Relaxed structures: Fm-3m PbSe(100) on I4/mmm Ca4Sb2O(001)

5 cells of PbSe(100) on 4 of Ca4Sb2O(001), with [031] along [010]; the film is strained by −3.7% and −3.7% in the plane and +1.0% along its normal. The learned potential PET-MAD placed the film on the substrate, for up to three pairs of terminations. DFT then relaxed up to 6 Å on each side of the interface, with the rest of the substrate held and the rest of the film rigid, and the same atoms of each slab alone.

The interface (48 Ca, 12 O, 40 Pb, 24 Sb and 40 Se atoms), relaxed in r2SCAN+rVV10:
164
Lattice="9.358 0 0 0 9.358 0 0 0 60.48" pbc="T T F"
Ca 0 0 7.235
Ca 4.679 0 7.235
Ca 0 4.679 7.235
Ca 4.679 4.679 7.235
Sb 2.336 2.341 7.471
Sb 7.015 2.341 7.471
Sb 2.336 7.02 7.471
Sb 7.015 7.02 7.471
O 0 4.677 9.704
O 4.679 4.677 9.704
O 0 9.356 9.704
O 4.679 9.356 9.704
Ca 0.001 2.338 9.762
Ca 4.68 2.338 9.762
Ca 2.338 4.676 9.761
Ca 7.017 4.676 9.761
Ca 0.001 7.017 9.762
Ca 4.68 7.017 9.762
Ca 2.338 9.355 9.761
Ca 7.017 9.355 9.761
Sb 2.339 2.339 12.028
Sb 7.019 2.339 12.028
Sb 2.339 7.019 12.028
Sb 7.019 7.019 12.028
Ca 0 0 12.451
Ca 4.679 0 12.451
Ca 0 4.679 12.451
Ca 4.679 4.679 12.451
Ca 2.339 2.339 15.205
Ca 7.019 2.339 15.205
Ca 2.339 7.019 15.205
Ca 7.019 7.019 15.205
Sb 0 0 15.627
Sb 4.679 0 15.627
Sb 0 4.679 15.627
Sb 4.679 4.679 15.627
Ca 2.339 0 17.891
Ca 7.019 0 17.891
Ca 0 2.339 17.891
O 2.339 2.339 17.891
Ca 4.679 2.339 17.891
O 7.019 2.339 17.891
Ca 2.339 4.679 17.891
Ca 7.019 4.679 17.891
Ca 0 7.019 17.891
O 2.339 7.019 17.891
Ca 4.679 7.019 17.891
O 7.019 7.019 17.891
Sb 0 0 20.155
Sb 4.679 0 20.155
Sb 0 4.679 20.155
Sb 4.679 4.679 20.155
Ca 2.339 2.339 20.577
Ca 7.019 2.339 20.577
Ca 2.339 7.019 20.577
Ca 7.019 7.019 20.577
Ca 0 0 23.331
Ca 4.679 0 23.331
Ca 0 4.679 23.331
Ca 4.679 4.679 23.331
Sb 2.339 2.339 23.753
Sb 7.019 2.339 23.753
Sb 2.339 7.019 23.753
Sb 7.019 7.019 23.753
O 9.357 4.677 25.827
O 4.68 9.354 25.807
Ca 4.691 2.319 25.985
Ca 0.004 2.372 26.004
Ca 2.324 4.663 25.988
O 4.678 4.675 26.011
Ca 7.032 4.691 25.986
Ca -0.001 6.982 26.008
Ca 4.663 7.031 25.986
Ca 2.377 9.352 26.007
Ca 6.982 9.356 26.003
O -0.001 9.357 26.13
Sb 2.417 2.291 28.274
Sb 7.055 2.407 28.269
Sb 2.298 6.94 28.275
Sb 6.946 7.051 28.272
Ca 0 0.012 28.502
Ca 4.673 4.667 28.556
Ca 9.341 4.682 29
Ca 4.694 9.333 29.032
Pb 3.433 1.98 31.471
Pb 7.293 3.355 31.455
Se 4.67 4.586 31.516
Pb 2.059 5.818 31.465
Pb 5.898 7.209 31.474
Se 6.411 0.695 31.661
Se 0.773 2.824 31.683
Se 8.553 6.302 31.677
Se 2.936 8.474 31.702
Pb 0 9.237 31.854
Se 1.9 5.548 34.647
Se 9.345 9.248 34.618
Pb 6.451 0.811 34.674
Se 3.691 1.807 34.662
Pb 0.898 2.785 34.675
Se 7.437 3.596 34.676
Pb 8.433 6.352 34.686
Se 5.646 7.346 34.662
Pb 2.883 8.339 34.688
Pb 4.67 4.575 34.76
Se 6.539 0.818 37.799
Pb 3.732 1.754 37.799
Se 0.924 2.69 37.799
Pb 7.475 3.626 37.799
Se 4.667 4.561 37.799
Pb 1.86 5.497 37.799
Se 8.41 6.433 37.799
Pb 5.603 7.369 37.799
Se 2.796 8.305 37.799
Pb 9.346 9.24 37.799
Pb 6.539 0.818 40.903
Se 3.732 1.754 40.903
Pb 0.924 2.69 40.903
Se 7.475 3.626 40.903
Pb 4.667 4.561 40.903
Se 1.86 5.497 40.903
Pb 8.41 6.433 40.903
Se 5.603 7.369 40.903
Pb 2.796 8.305 40.903
Se 9.346 9.24 40.903
Se 6.539 0.818 44.006
Pb 3.732 1.754 44.006
Se 0.924 2.69 44.006
Pb 7.475 3.626 44.006
Se 4.667 4.561 44.006
Pb 1.86 5.497 44.006
Se 8.41 6.433 44.006
Pb 5.603 7.369 44.006
Se 2.796 8.305 44.006
Pb 9.346 9.24 44.006
Pb 6.539 0.818 47.11
Se 3.732 1.754 47.11
Pb 0.924 2.69 47.11
Se 7.475 3.626 47.11
Pb 4.667 4.561 47.11
Se 1.86 5.497 47.11
Pb 8.41 6.433 47.11
Se 5.603 7.369 47.11
Pb 2.796 8.305 47.11
Se 9.346 9.24 47.11
Se 6.539 0.823 50.319
Pb 3.731 1.757 50.31
Se 0.924 2.694 50.319
Pb 7.474 3.629 50.31
Se 4.667 4.566 50.319
Pb 1.859 5.5 50.31
Se 8.411 6.437 50.319
Pb 5.602 7.372 50.31
Se 2.796 8.309 50.319
Pb 9.345 9.244 50.31
Pb 6.549 0.799 53.248
Se 3.745 1.737 53.243
Pb 0.934 2.671 53.248
Se 7.488 3.608 53.243
Pb 4.677 4.542 53.248
Se 1.873 5.48 53.243
Pb 8.42 6.414 53.248
Se 5.617 7.352 53.243
Pb 2.805 8.286 53.248
Se 0.002 9.223 53.243

The strained slab of Fm-3m PbSe(100) alone (40 Pb and 40 Se atoms), relaxed in r2SCAN+rVV10:
80
Lattice="9.358 0 0 0 9.358 0 0 0 35.84" pbc="T T F"
Se 6.531 0.798 7.112
Se 0.916 2.67 7.112
Se 4.659 4.541 7.112
Se 8.402 6.413 7.112
Se 2.788 8.284 7.112
Pb 3.724 1.735 7.172
Pb 7.467 3.607 7.172
Pb 1.853 5.478 7.172
Pb 5.596 7.35 7.172
Pb 9.339 9.222 7.172
Pb 6.532 0.793 10.086
Se 3.724 1.729 10.117
Pb 0.917 2.664 10.086
Se 7.468 3.6 10.117
Pb 4.66 4.536 10.086
Se 1.853 5.472 10.117
Pb 8.403 6.408 10.086
Se 5.596 7.344 10.117
Pb 2.789 8.279 10.086
Se 9.339 9.215 10.117
Se 6.529 0.798 13.268
Pb 3.722 1.734 13.268
Se 0.915 2.67 13.268
Pb 7.465 3.606 13.268
Se 4.658 4.541 13.268
Pb 1.851 5.477 13.268
Se 8.401 6.413 13.268
Pb 5.594 7.349 13.268
Se 2.786 8.284 13.268
Pb 9.337 9.22 13.268
Pb 6.529 0.798 16.372
Se 3.722 1.734 16.372
Pb 0.915 2.67 16.372
Se 7.465 3.606 16.372
Pb 4.658 4.541 16.372
Se 1.851 5.477 16.372
Pb 8.401 6.413 16.372
Se 5.594 7.349 16.372
Pb 2.786 8.284 16.372
Se 9.337 9.22 16.372
Se 6.529 0.798 19.475
Pb 3.722 1.734 19.475
Se 0.915 2.67 19.475
Pb 7.465 3.606 19.475
Se 4.658 4.541 19.475
Pb 1.851 5.477 19.475
Se 8.401 6.413 19.475
Pb 5.594 7.349 19.475
Se 2.786 8.284 19.475
Pb 9.337 9.22 19.475
Pb 6.529 0.798 22.579
Se 3.722 1.734 22.579
Pb 0.915 2.67 22.579
Se 7.465 3.606 22.579
Pb 4.658 4.541 22.579
Se 1.851 5.477 22.579
Pb 8.401 6.413 22.579
Se 5.594 7.349 22.579
Pb 2.786 8.284 22.579
Se 9.337 9.22 22.579
Se 6.529 0.803 25.788
Pb 3.721 1.737 25.779
Se 0.915 2.674 25.788
Pb 7.464 3.609 25.779
Se 4.658 4.546 25.788
Pb 1.849 5.481 25.779
Se 8.401 6.417 25.788
Pb 5.593 7.352 25.779
Se 2.786 8.289 25.788
Pb 9.336 9.224 25.779
Pb 6.539 0.779 28.717
Se 3.736 1.717 28.712
Pb 0.925 2.651 28.717
Se 7.479 3.588 28.712
Pb 4.668 4.522 28.717
Se 1.864 5.46 28.712
Pb 8.411 6.394 28.717
Se 5.607 7.332 28.712
Pb 2.796 8.266 28.717
Se 9.35 9.203 28.712
